Relaxed point defects in Er2Pd2O7 (Fd-3m)

Each is one defect in a periodic cell, named by the atoms that it adds and removes. Nearby atoms may have rearranged, and its site needn't be the most stable one. Unless it was free, the lattice is the bulk crystal's, which may come from another functional.

Er in place of one O atom (Er17O55Pd16, charge +5), loosely relaxed in r2SCAN:
88
Lattice="0 10.0699 0 -10.0699 0 0 0 0 10.0699" pbc="T T T"
Er -2.464 7.54 0.003
Pd -7.536 7.595 0.029
O -1.238 3.798 0.85
O -6.264 9.011 0.945
O -3.615 9.3 1.071
O -1.479 1.304 1.21
O -3.748 3.548 1.202
O -8.833 4.146 1.224
O -0.894 6.303 1.235
O -8.703 1.258 1.259
O -6.667 6.281 1.272
O -3.782 6.324 1.267
O -8.834 8.425 1.277
O -6.314 3.748 1.568
O -1.185 8.81 1.61
Pd -2.34 0.062 2.451
Er -10.037 2.557 2.496
Pd -4.978 2.745 2.497
Pd -7.596 4.989 2.505
Er -2.427 5.062 2.462
Pd -0.019 7.501 2.53
Er -4.999 10.06 2.527
Er -5.142 7.146 2.652
Er -7.971 9.916 2.671
O -3.612 1.448 3.278
O -8.829 6.241 3.416
O -6.264 1.573 3.574
O -1.252 3.771 3.746
O -3.482 8.906 3.684
O -1.184 0.902 3.772
O -8.466 3.732 3.752
O -4.068 3.851 3.807
O -1.286 6.641 3.77
O -6.275 8.823 3.767
O -6.385 5.838 3.862
O -9.247 8.687 3.9
O -8.835 1.241 4.163
O -3.78 6.269 4.164
Pd -7.537 2.488 4.992
Er -2.465 2.512 5.044
Er -0.012 5.024 5.03
Pd -2.537 7.569 5.018
Pd -5.041 4.997 5.076
Er -7.605 7.497 5.09
Pd -0.019 10.057 5.084
Er -5.143 9.932 5.445
O -6.29 3.741 5.925
O -1.284 8.815 5.943
O -6.667 1.247 6.307
O -3.781 1.249 6.261
O -0.894 1.283 6.282
O -8.768 3.402 6.251
O -3.751 4.127 6.292
O -8.825 6.28 6.306
O -5.907 6.262 6.325
O -1.627 6.328 6.259
O -3.778 8.424 6.321
O -8.829 9.175 6.346
O -1.237 3.809 6.619
O -6.386 8.724 6.751
Er -2.426 0.054 7.523
Pd -10.061 2.549 7.509
Er -5.005 2.585 7.518
Er -7.548 5.045 7.542
Pd -2.497 5.057 7.529
Pd -7.596 0.013 7.598
Pd -5.041 7.51 7.591
Er -0.01 7.556 7.561
O -8.832 1.295 8.443
O -3.75 6.295 8.461
O -9.182 3.843 8.745
O -4.067 8.778 8.738
O -6.312 0.945 8.838
O -1.238 1.664 8.785
O -6.291 3.783 8.801
O -3.384 3.795 8.788
O -1.235 5.965 8.776
O -6.291 6.658 8.845
O -1.251 8.839 8.814
O -8.467 8.833 8.853
O -3.749 1.313 9.035
O -8.768 6.336 9.188
Pd -4.977 0.018 9.844
Er -7.729 2.641 9.945
Er -10.036 0.02 10.027
Pd -2.483 2.546 10.037
Pd -10.062 5.077 10.038
Er -5.005 5.066 10

Er in place of one O atom (Er17O55Pd16, charge -1, atomic moments summing to 1.9 μB), loosely relaxed in r2SCAN:
88
Lattice="0 10.0699 0 -10.0699 0 0 0 0 10.0699" pbc="T T T"
Er -7.707 2.368 0.029
Er -5.091 4.98 0.003
Er -2.526 7.545 0.007
Pd -2.545 2.456 0.077
Pd -7.604 7.53 0.065
O -8.328 0.031 0.959
O -9.892 1.763 0.955
O -1.393 3.869 0.969
O -6.179 8.664 0.958
O -5.877 1.351 1.172
O -8.717 4.213 1.174
O -3.796 6.271 1.24
O -3.797 3.422 1.293
O -6.647 6.279 1.292
O -0.919 6.274 1.265
O -1.157 8.925 1.349
O -3.797 9.156 1.264
O -6.302 3.773 1.64
Er -9.93 0.144 2.378
Pd -2.575 0.096 2.394
Pd -9.983 7.501 2.396
Er -6.98 0.05 2.508
Pd -5.026 2.548 2.536
Er -10.002 3.096 2.515
Pd -7.522 5.055 2.538
Er -2.591 5.077 2.572
Er -4.987 7.475 2.573
O -3.858 1.193 3.417
O -8.877 6.223 3.417
O -1.304 1.031 3.711
O -9.048 8.775 3.712
O -4.154 3.75 3.819
O -6.318 5.922 3.82
O -3.486 8.689 3.849
O -6.235 1.653 3.854
O -1.357 3.834 3.862
O -8.416 3.85 3.862
O -1.385 6.584 3.85
O -6.235 8.712 3.858
O -8.803 1.276 4.012
O -3.848 6.219 4.198
Er -2.585 2.496 5.032
Er -7.577 7.487 5.03
Pd -7.571 2.502 5.051
Pd -5.095 4.977 5.08
Er -0.131 5.11 5.118
Pd -2.594 7.478 5.096
Er -4.962 9.942 5.117
Pd -0.027 10.047 5.064
O -1.296 8.777 5.937
O -6.349 3.724 6.019
O -6.653 1.188 6.258
O -0.955 1.211 6.29
O -3.812 1.255 6.315
O -8.887 3.415 6.261
O -3.834 4.089 6.312
O -5.98 6.239 6.312
O -8.816 6.26 6.313
O -8.861 9.118 6.283
O -1.619 6.266 6.379
O -3.804 8.457 6.38
O -6.344 8.718 6.646
O -1.355 3.726 6.654
Pd -0.059 2.517 7.511
Pd -7.553 10.013 7.503
Er -5.085 2.474 7.619
Er -7.6 4.987 7.618
Pd -2.596 4.997 7.582
Pd -5.075 7.478 7.581
Er -0.041 7.459 7.564
Er -2.609 10.035 7.569
O -8.736 1.331 8.32
O -3.787 6.286 8.484
O -8.488 8.707 8.725
O -1.316 8.752 8.721
O -6.302 0.822 8.771
O -1.351 1.576 8.752
O -9.247 3.771 8.772
O -3.574 3.783 8.783
O -1.338 5.903 8.846
O -6.29 6.495 8.781
O -4.165 8.736 8.845
O -6.427 3.648 8.897
O -3.802 1.208 9.17
O -8.869 6.274 9.171
Er -9.982 0.069 9.579
Pd -0.062 5.027 10.056
Pd -5.043 10.01 10.053

Er in place of one O atom (Er17O55Pd16, charge -3, atomic moments summing to 1.9 μB), loosely relaxed in r2SCAN:
88
Lattice="0 10.0699 0 -10.0699 0 0 0 0 10.0699" pbc="T T T"
Pd -2.523 2.475 0.039
Pd -7.598 7.544 0.043
Er -2.533 7.535 0.044
Er -5.12 4.948 0.062
Er -7.73 2.336 0.202
O -0.234 1.659 0.833
O -8.406 9.872 0.823
O -1.429 3.93 0.926
O -6.145 8.641 0.929
O -5.825 1.343 1.166
O -8.727 4.245 1.165
O -3.777 3.402 1.341
O -6.667 6.29 1.339
O -3.809 6.26 1.263
O -0.929 6.289 1.323
O -3.782 9.137 1.324
O -1.172 8.896 1.397
O -6.281 3.787 1.714
Er -9.88 0.187 2.337
Er -7 0.052 2.434
Er -10.021 3.074 2.432
Pd -2.527 0.069 2.457
O -8.349 1.727 2.487
Pd -9.998 7.544 2.455
Pd -5.02 2.514 2.591
Pd -7.555 5.048 2.591
Er -2.602 5.075 2.608
Er -4.997 7.466 2.607
O -3.789 1.199 3.457
O -8.87 6.281 3.455
O -1.166 1.145 3.695
O -8.921 8.902 3.695
O -6.182 1.565 3.936
O -4.159 3.718 3.879
O -1.345 3.844 3.861
O -8.505 3.889 3.937
O -6.351 5.91 3.878
O -1.375 6.59 3.899
O -6.226 8.726 3.861
O -3.481 8.695 3.899
O -3.868 6.201 4.165
Pd -9.972 0.096 5.042
Pd -7.608 2.462 5.065
Er -2.531 2.478 5.057
Pd -5.095 4.975 5.128
Er -0.08 5.068 5.116
Pd -2.624 7.446 5.146
Er -7.591 7.537 5.057
Er -5.003 9.991 5.118
O -1.374 8.696 5.995
O -6.296 3.773 6.135
O -6.656 1.195 6.315
O -0.918 1.202 6.303
O -3.81 1.257 6.329
O -8.874 3.415 6.315
O -3.806 4.078 6.33
O -8.813 6.26 6.328
O -5.991 6.263 6.329
O -8.866 9.15 6.304
O -1.647 6.199 6.382
O -3.872 8.423 6.383
O -1.35 3.724 6.671
O -6.347 8.72 6.673
Pd -0.066 2.523 7.536
Er -0.091 7.473 7.504
Pd -7.548 10.003 7.538
Er -2.597 9.978 7.504
Er -5.119 2.459 7.646
Er -7.611 4.95 7.644
Pd -2.604 4.975 7.614
Pd -5.095 7.465 7.615
O -8.721 1.35 8.363
O -3.809 6.26 8.51
O -1.434 1.586 8.653
O -8.487 8.637 8.658
O -1.347 8.723 8.746
O -6.281 0.803 8.809
O -9.267 3.787 8.809
O -3.615 3.771 8.823
O -6.299 6.455 8.824
O -1.354 5.923 8.864
O -4.148 8.715 8.865
O -6.46 3.61 8.984
O -3.774 1.184 9.181
O -8.883 6.294 9.179
Er -10.015 0.06 9.508
Pd -0.069 5.066 10.066
Pd -5.005 10 10.068

Er in place of one O atom (Er17O55Pd16, charge +2, atomic moments summing to 1 μB), loosely relaxed in r2SCAN:
88
Lattice="0 10.0699 0 -10.0699 0 0 0 0 10.0699" pbc="T T T"
Pd -7.52 7.599 0.035
O -1.236 3.808 0.868
O -6.292 9.009 1.01
O -3.597 9.326 1.072
O -1.484 1.306 1.208
O -3.738 3.531 1.186
O -8.844 4.144 1.236
O -0.905 6.302 1.231
O -8.715 1.252 1.264
O -6.655 6.276 1.268
O -3.787 6.327 1.268
O -8.837 8.425 1.275
O -6.363 3.718 1.486
O -1.184 8.799 1.599
Pd -5.009 2.628 2.377
Er -5.018 0.017 2.499
Pd -2.34 0.053 2.46
Er -10.042 2.555 2.486
Pd -7.578 4.979 2.494
Er -2.489 5.028 2.497
Pd -0.02 7.492 2.525
Er -5.152 7.171 2.645
Er -7.958 9.913 2.675
O -3.594 1.444 3.256
O -8.815 6.242 3.427
O -6.291 1.509 3.578
O -8.451 3.724 3.746
O -1.227 3.769 3.745
O -3.472 8.903 3.684
O -1.183 0.912 3.782
O -4.035 3.874 3.834
O -6.359 5.835 3.845
O -1.286 6.624 3.764
O -6.284 8.799 3.789
O -9.245 8.685 3.902
O -8.838 1.244 4.165
O -3.79 6.312 4.162
Pd -7.519 2.483 4.989
Er -2.53 2.553 5.009
Er -0.002 5.019 5.022
Pd -2.529 7.579 5.007
Pd -5.009 5.016 5.083
Er -7.579 7.48 5.108
Pd -0.02 10.062 5.093
Er -5.153 9.941 5.419
O -6.26 3.731 5.918
O -1.284 8.821 5.959
O -3.787 1.248 6.259
O -6.655 1.25 6.313
O -0.905 1.285 6.282
O -8.754 3.409 6.254
O -3.755 4.135 6.322
O -8.846 6.277 6.31
O -5.992 6.264 6.324
O -1.619 6.331 6.255
O -3.789 8.425 6.277
O -8.817 9.164 6.345
O -1.229 3.808 6.606
O -6.359 8.743 6.757
Pd -10.06 2.541 7.508
Er -5.012 2.564 7.541
Er -7.532 5.053 7.534
Pd -2.486 5.055 7.53
Pd -7.58 0.024 7.609
Er -2.489 0.017 7.556
Pd -5.01 7.503 7.573
Er -0.002 7.563 7.565
O -8.844 1.283 8.445
O -3.754 6.265 8.453
O -4.036 8.753 8.716
O -1.236 1.644 8.774
O -9.165 3.82 8.766
O -6.281 3.808 8.778
O -3.385 3.801 8.781
O -1.227 5.977 8.776
O -1.228 8.839 8.814
O -6.363 1.031 8.868
O -6.261 6.668 8.856
O -8.452 8.839 8.861
O -3.739 1.326 9.051
O -8.754 6.334 9.181
Er -10.042 0.029 10.029
Pd -5.01 0.137 9.959
Er -7.655 2.614 9.973
Pd -2.479 2.562 10.02
Er -5.011 5.044 10.022
Pd -10.059 5.076 10.045
Er -2.529 7.575 10.032

Er in place of one O atom (Er17O55Pd16, charge +4, atomic moments summing to 0.9 μB), loosely relaxed in r2SCAN:
88
Lattice="0 10.0699 0 -10.0699 0 0 0 0 10.0699" pbc="T T T"
Pd -7.53 7.595 0.033
O -1.234 3.801 0.857
O -6.266 9.011 0.972
O -3.602 9.312 1.076
O -1.48 1.306 1.208
O -3.741 3.543 1.19
O -8.833 4.144 1.225
O -0.9 6.305 1.232
O -8.708 1.256 1.261
O -6.661 6.278 1.27
O -3.784 6.325 1.267
O -8.832 8.427 1.278
O -6.327 3.737 1.538
O -1.179 8.809 1.608
Pd -4.981 2.687 2.436
Pd -2.337 0.059 2.455
Er -10.037 2.559 2.493
Pd -7.59 4.985 2.5
Er -2.446 5.052 2.47
Pd -0.017 7.497 2.528
Er -5.002 10.052 2.534
Er -5.148 7.147 2.654
Er -7.963 9.916 2.673
O -3.601 1.442 3.268
O -8.827 6.238 3.418
O -6.266 1.546 3.575
O -8.46 3.729 3.75
O -1.25 3.771 3.745
O -3.471 8.9 3.688
O -1.179 0.905 3.773
O -4.086 3.847 3.794
O -1.288 6.635 3.767
O -6.279 8.807 3.781
O -6.383 5.836 3.86
O -9.245 8.685 3.903
O -8.833 1.241 4.162
O -3.781 6.273 4.161
Pd -7.53 2.485 4.992
Er -2.486 2.522 5.03
Er -0.011 5.022 5.026
Pd -2.536 7.569 5.018
Pd -5.035 5.001 5.073
Er -7.599 7.491 5.097
Pd -0.017 10.06 5.089
Er -5.149 9.933 5.442
O -6.284 3.74 5.923
O -1.286 8.818 5.948
O -8.765 3.405 6.249
O -6.661 1.249 6.31
O -3.784 1.25 6.259
O -0.901 1.285 6.28
O -3.75 4.13 6.29
O -8.836 6.278 6.308
O -5.932 6.26 6.326
O -1.622 6.329 6.258
O -3.78 8.427 6.315
O -8.828 9.173 6.349
O -1.237 3.807 6.615
O -6.384 8.727 6.754
Er -2.445 0.045 7.532
Pd -10.059 2.546 7.507
Er -5.008 2.583 7.522
Er -7.544 5.047 7.54
Pd -2.495 5.059 7.527
Pd -7.59 0.019 7.601
Pd -5.035 7.511 7.587
Er -0.01 7.56 7.563
O -8.832 1.293 8.445
O -3.749 6.295 8.459
O -4.084 8.789 8.741
O -6.325 0.977 8.848
O -1.234 1.657 8.782
O -9.176 3.835 8.752
O -6.288 3.793 8.792
O -3.385 3.8 8.783
O -1.235 5.969 8.777
O -6.286 6.661 8.846
O -1.249 8.84 8.814
O -8.46 8.836 8.856
O -3.742 1.324 9.039
O -8.765 6.338 9.185
Pd -4.98 0.077 9.899
Er -10.036 0.023 10.026
Er -7.699 2.632 9.955
Pd -2.478 2.553 10.03
Pd -10.06 5.077 10.041
Er -5.009 5.062 10.004
Er -2.484 7.553 10.064

Er in place of one O atom (Er17O55Pd16, charge -2, atomic moments summing to 1 μB), loosely relaxed in r2SCAN:
88
Lattice="0 10.0699 0 -10.0699 0 0 0 0 10.0699" pbc="T T T"
Er -7.521 2.55 0.02
Pd -2.536 2.456 0.046
Er -5.075 4.995 0.013
Pd -7.613 7.535 0.044
Er -2.561 7.509 0.003
O -1.313 3.772 0.842
O -6.3 8.759 0.842
O -1.112 6.168 1.116
O -3.903 8.958 1.116
O -5.856 1.296 1.18
O -8.773 4.217 1.18
O -3.845 6.226 1.215
O -3.789 3.402 1.297
O -6.669 6.282 1.298
O -1.567 1.23 1.392
O -8.845 8.507 1.386
O -8.857 1.214 1.458
O -6.32 3.751 1.638
O -1.432 8.639 1.693
Er -0.02 2.905 2.378
Er -7.167 10.049 2.38
Er -2.594 5.072 2.523
Er -4.998 7.477 2.523
Pd -5.027 2.51 2.569
Pd -7.56 5.043 2.57
Pd -0.04 7.384 2.564
Pd -2.689 10.031 2.566
Er -0.12 9.956 2.771
O -3.705 1.325 3.556
O -8.746 6.366 3.554
O -6.344 1.541 3.777
O -8.529 3.726 3.777
O -4.15 3.763 3.827
O -1.318 3.917 3.764
O -6.307 5.92 3.827
O -1.298 6.561 3.823
O -6.154 8.754 3.765
O -3.511 8.771 3.823
O -0.555 1.536 4.027
O -8.539 9.508 4.023
O -3.807 6.262 4.087
Er -2.398 2.501 5.049
Er -7.569 7.669 5.048
Er -5.009 0.01 5.053
Pd -7.633 2.436 5.071
Pd -5.04 5.03 5.069
Er -10.06 5.06 5.052
Pd -2.564 7.506 5.07
Pd -9.66 0.407 5.348
O -6.255 3.815 6.025
O -1.318 8.751 5.965
O -6.637 1.243 6.326
O -3.742 1.262 6.306
O -8.826 3.432 6.326
O -3.749 4.088 6.283
O -1.636 6.234 6.3
O -8.808 6.327 6.304
O -5.981 6.32 6.284
O -3.834 8.433 6.302
O -0.931 1.235 6.515
O -8.832 9.136 6.513
O -1.238 3.779 6.675
O -6.29 8.832 6.674
Er -5.033 2.524 7.529
Er -7.547 5.036 7.528
Er -0.082 7.544 7.499
Er -2.525 9.988 7.5
Pd -7.506 0 7.623
Pd 0.001 2.563 7.624
Pd -2.543 4.993 7.555
Pd -5.077 7.527 7.555
O -3.841 6.229 8.442
O -8.772 1.297 8.524
O -1.293 5.935 8.738
O -4.134 8.778 8.738
O -6.261 0.99 8.807
O -3.447 3.718 8.838
O -9.08 3.808 8.807
O -6.308 3.762 8.822
O -6.352 6.622 8.838
O -1.233 1.618 8.899
O -8.452 8.833 8.894
O -1.259 8.809 8.852
O -3.734 1.177 9.16
O -8.893 6.335 9.16
Er -10.012 0.052 9.853
Pd -0.07 5.043 9.991
Pd -5.028 10.001 9.991

Er in place of one O atom (Er17O55Pd16, charge -4, atomic moments summing to 2.9 μB), loosely relaxed in r2SCAN:
88
Lattice="0 10.0699 0 -10.0699 0 0 0 0 10.0699" pbc="T T T"
Pd -0.077 5.064 0.004
Pd -5.007 9.992 0.006
Pd -2.541 2.459 0.058
Er -5.13 4.939 0.07
Pd -7.613 7.526 0.06
Er -2.525 7.545 0.059
Er -7.751 2.316 0.213
O -0.145 1.701 0.799
O -8.366 9.951 0.793
O -1.438 3.929 0.939
O -6.146 8.633 0.943
O -5.823 1.34 1.171
O -8.73 4.246 1.169
O -3.786 3.407 1.348
O -6.662 6.282 1.347
O -3.809 6.261 1.264
O -0.918 6.303 1.326
O -1.135 8.932 1.334
O -3.766 9.15 1.328
O -6.284 3.785 1.725
Er -9.866 0.204 2.315
Er -6.99 0.051 2.449
Pd -2.486 0.116 2.41
Er -10.021 3.082 2.447
Pd -9.952 7.583 2.408
O -8.333 1.74 2.52
Pd -5.016 2.51 2.597
Pd -7.56 5.052 2.597
Er -2.588 5.095 2.622
Er -4.976 7.483 2.623
O -3.771 1.194 3.447
O -8.875 6.299 3.445
O -1.128 1.196 3.664
O -8.874 8.939 3.663
O -6.168 1.56 3.948
O -4.161 3.712 3.886
O -1.352 3.845 3.868
O -8.509 3.903 3.948
O -6.358 5.907 3.886
O -1.398 6.573 3.918
O -6.225 8.719 3.869
O -3.502 8.671 3.92
O -3.884 6.186 4.169
Pd -9.945 0.123 5.012
Er -2.526 2.464 5.047
Er -7.604 7.543 5.047
Pd -7.623 2.446 5.069
Pd -5.101 4.968 5.136
Er -0.098 5.09 5.102
Er -4.981 9.971 5.103
Pd -2.649 7.422 5.167
O -1.393 8.677 6.015
O -6.301 3.768 6.155
O -6.659 1.178 6.314
O -0.916 1.195 6.291
O -3.81 1.255 6.327
O -8.89 3.411 6.313
O -3.804 4.071 6.325
O -8.814 6.26 6.327
O -5.998 6.266 6.325
O -8.874 9.15 6.292
O -1.645 6.183 6.4
O -3.888 8.424 6.401
O -1.361 3.715 6.677
O -6.356 8.708 6.679
Pd -0.076 2.513 7.531
Er -0.102 7.481 7.493
Pd -7.558 9.993 7.534
Er -2.59 9.967 7.493
Er -5.132 2.447 7.649
Er -7.622 4.937 7.649
Pd -2.615 4.97 7.617
Pd -5.1 7.454 7.618
O -8.728 1.343 8.349
O -3.804 6.265 8.514
O -1.441 1.576 8.657
O -8.498 8.629 8.663
O -1.354 8.717 8.74
O -6.284 0.787 8.804
O -9.283 3.785 8.803
O -3.643 3.77 8.818
O -6.3 6.428 8.818
O -1.364 5.915 8.873
O -4.156 8.705 8.874
O -6.471 3.599 8.991
O -3.786 1.174 9.178
O -8.892 6.283 9.176
Er -10.019 0.055 9.499

Pd in place of one O atom (Er16O55Pd17, charge +2), loosely relaxed in r2SCAN:
88
Lattice="0 10.0699 0 -10.0699 0 0 0 0 10.0699" pbc="T T T"
O -6.147 8.812 0.845
O -1.222 3.787 0.886
O -1.568 1.267 1.249
O -3.721 3.474 1.228
O -8.792 4.133 1.244
O -0.904 6.291 1.215
O -8.873 8.395 1.234
O -3.701 9.165 1.206
O -8.784 1.247 1.266
O -6.621 6.288 1.254
O -3.763 6.306 1.255
O -6.277 3.711 1.575
O -1.232 8.807 1.631
Pd -5.794 0.303 2.216
Pd -2.478 0.009 2.508
Er -10.067 2.572 2.489
Pd -4.922 2.62 2.533
Pd -7.527 5.012 2.5
Er -2.476 5.047 2.488
Er -5.011 7.476 2.539
Pd -0.046 7.469 2.524
Er -8.198 9.855 2.722
O -3.692 1.317 3.427
O -8.803 6.242 3.404
O -6.416 8.887 3.701
O -1.225 0.881 3.773
O -6.143 1.671 3.773
O -8.439 3.756 3.757
O -1.24 3.779 3.764
O -4.042 3.883 3.782
O -6.286 5.946 3.777
O -1.281 6.598 3.776
O -3.438 8.828 3.757
O -9.338 8.585 3.999
O -3.782 6.332 4.136
O -8.864 1.275 4.188
Pd -7.531 2.517 5.026
Er -2.489 2.541 5.043
Er -10.056 5.034 5.031
Pd -5.014 5.056 5.04
Pd -2.514 7.562 5.027
Er -7.526 7.502 5.087
Er -5.01 10.052 5.109
Pd -0.042 10.062 5.114
O -6.264 3.771 5.92
O -1.279 8.812 5.987
O -6.621 1.264 6.299
O -3.763 1.263 6.284
O -0.904 1.301 6.292
O -8.772 3.428 6.28
O -3.76 4.144 6.295
O -8.796 6.289 6.298
O -5.937 6.281 6.307
O -1.598 6.307 6.282
O -3.78 8.457 6.258
O -8.803 9.182 6.343
O -1.226 3.795 6.637
O -6.285 8.809 6.638
Er -2.478 0.026 7.539
Pd -10.043 2.533 7.535
Er -5.014 2.536 7.549
Er -7.522 5.04 7.547
Pd -2.492 5.044 7.543
Pd -5.013 7.547 7.533
Pd -7.527 0.015 7.573
Er -10.058 7.554 7.554
O -3.758 6.293 8.443
O -8.793 1.272 8.455
O -4.042 8.804 8.709
O -1.225 1.628 8.795
O -9.139 3.79 8.795
O -6.285 3.779 8.807
O -3.397 3.787 8.798
O -1.226 5.946 8.791
O -6.263 6.663 8.816
O -8.438 8.826 8.826
O -1.241 8.82 8.806
O -6.278 0.939 8.871
O -3.725 1.291 9.117
O -8.773 6.307 9.161
Er 0.001 0.03 10.009
Er -7.629 2.572 10.014
Er -2.489 7.545 10.047
Pd -4.926 10.055 9.966
Pd -2.479 2.536 10.051
Pd -10.043 5.048 10.052
Er -5.013 5.039 10.051
Pd -7.531 7.559 10.068

Pd in place of one O atom (Er16O55Pd17, charge +4), loosely relaxed in r2SCAN:
88
Lattice="0 10.0699 0 -10.0699 0 0 0 0 10.0699" pbc="T T T"
Pd -7.56 7.589 0.025
O -1.227 3.782 0.869
O -6.265 9.029 0.946
O -1.54 1.267 1.248
O -3.722 3.525 1.232
O -8.809 4.145 1.242
O -0.894 6.286 1.24
O -8.726 1.256 1.26
O -6.644 6.326 1.281
O -3.765 6.328 1.258
O -8.868 8.438 1.265
O -3.828 9.28 1.28
O -6.297 3.759 1.564
O -1.263 8.78 1.621
Pd -5.225 0.204 2.309
Er -10.052 2.553 2.494
Pd -4.963 2.707 2.503
Pd -7.554 5.023 2.506
Er -2.455 5.067 2.494
Pd -0.031 7.502 2.529
Pd -2.414 10.069 2.515
Er -5.056 7.361 2.621
Er -7.954 9.907 2.678
O -3.828 1.235 3.296
O -8.808 6.265 3.414
O -6.261 1.568 3.559
O -8.462 3.753 3.749
O -1.264 0.892 3.803
O -4.073 3.847 3.796
O -1.256 3.765 3.762
O -6.315 5.901 3.809
O -1.265 6.617 3.786
O -6.332 8.801 3.785
O -3.401 8.822 3.763
O -9.269 8.692 3.895
O -8.867 1.254 4.152
O -3.771 6.293 4.153
Pd -7.556 2.493 4.996
Er -10.062 5.04 5.022
Pd -2.51 7.55 5.038
Er -2.449 2.568 5.121
Pd -5.029 5.03 5.056
Er -7.564 7.503 5.082
Pd -0.03 10.058 5.085
Er -5.058 9.964 5.226
O -6.282 3.745 5.91
O -1.264 8.8 5.967
O -6.644 1.237 6.262
O -3.766 1.258 6.255
O -0.895 1.278 6.301
O -8.764 3.401 6.264
O -3.758 4.137 6.3
O -8.813 6.277 6.311
O -5.927 6.268 6.318
O -1.598 6.299 6.29
O -3.771 8.436 6.296
O -8.81 9.175 6.323
O -1.23 3.791 6.634
O -6.317 8.776 6.685
Er -2.455 0.021 7.517
Pd -10.046 2.53 7.528
Er -5.022 2.55 7.518
Er -7.519 5.047 7.539
Pd -2.494 5.043 7.545
Er -10.064 7.565 7.547
Pd -7.556 0.012 7.563
Pd -5.031 7.531 7.558
O -8.807 1.278 8.444
O -3.758 6.288 8.451
O -4.073 8.79 8.74
O -6.296 0.949 8.828
O -1.227 1.644 8.8
O -9.158 3.821 8.766
O -6.281 3.782 8.802
O -3.399 3.781 8.801
O -1.229 5.95 8.795
O -6.285 6.675 8.841
O -8.462 8.835 8.831
O -1.257 8.824 8.82
O -3.722 1.282 9.057
O -8.766 6.323 9.188
Pd -4.961 0.012 9.88
Er -10.053 0.022 10.031
Pd -2.483 2.533 10.049
Er -7.688 2.619 9.968
Er -5.022 5.068 10.035
Er -2.449 7.466 10.019
Pd -10.047 5.058 10.058

Pd in place of one O atom (Er16O55Pd17, charge +6), loosely relaxed in r2SCAN:
88
Lattice="0 10.0699 0 -10.0699 0 0 0 0 10.0699" pbc="T T T"
Er -5.015 5.055 0.022
O -1.266 3.81 0.864
O -6.26 8.804 0.864
O -5.964 1.323 1.191
O -3.755 3.434 1.245
O -8.747 4.106 1.192
O -6.635 6.315 1.245
O -0.906 6.263 1.237
O -3.807 9.165 1.237
O -1.125 1.179 1.332
O -3.764 6.306 1.261
O -8.892 8.946 1.331
O -6.262 3.808 1.592
O -1.326 8.744 1.78
Er -7.224 0.03 2.486
Pd -5.03 2.549 2.497
Er -10.04 2.846 2.486
Pd -7.52 5.04 2.497
Er -2.572 5.015 2.506
Er -5.054 7.498 2.506
Pd -0.024 10.046 2.543
Pd -0.045 7.39 2.565
Pd -2.68 10.025 2.566
O -3.806 1.285 3.424
O -8.785 6.263 3.424
O -8.89 1.18 3.658
O -1.325 0.75 3.843
O -6.262 1.652 3.777
O -8.419 3.808 3.777
O -4.131 3.784 3.764
O -1.262 3.778 3.777
O -6.286 5.94 3.765
O -1.273 6.544 3.793
O -9.319 8.744 3.843
O -6.291 8.807 3.778
O -3.525 8.798 3.793
O -3.776 6.294 4.161
Pd -7.524 2.546 5.009
Pd -5.043 5.027 5.024
Pd -2.524 7.545 5.045
Er -5.055 0.012 5.088
Er -2.566 2.596 5.081
Er -10.058 5.014 5.089
Er -7.474 7.504 5.081
Pd -0.045 10.026 5.197
O -6.311 3.76 5.912
O -1.272 8.798 6.045
O -6.636 1.273 6.271
O -3.762 1.257 6.281
O -0.905 1.283 6.324
O -8.797 3.433 6.272
O -3.795 4.133 6.311
O -8.814 6.308 6.281
O -5.938 6.275 6.311
O -1.642 6.294 6.298
O -3.776 8.428 6.298
O -8.787 9.166 6.324
O -1.252 3.783 6.644
O -6.287 8.818 6.644
Pd -7.52 0.018 7.544
Pd -10.052 2.55 7.545
Er -5.015 2.494 7.53
Er -7.576 5.054 7.53
Er -2.572 0.012 7.574
Pd -2.509 5.027 7.56
Er -10.058 7.499 7.574
Pd -5.043 7.561 7.56
O -8.745 1.325 8.479
O -3.793 6.276 8.459
O -6.259 0.922 8.775
O -1.266 1.653 8.774
O -9.148 3.811 8.776
O -6.258 3.812 8.773
O -3.401 3.758 8.823
O -1.251 5.941 8.804
O -6.312 6.668 8.823
O -8.417 8.804 8.775
O -4.13 8.819 8.805
O -1.262 8.808 8.816
O -3.757 1.273 9.157
O -8.797 6.314 9.157
Er -10.037 0.034 9.738
Er -7.433 2.636 9.95
Pd -5.029 0.018 10.038
Pd -2.496 2.548 10.039
Pd -10.052 5.041 10.038
Er -2.566 7.504 9.993
Pd -7.522 7.573 10.039
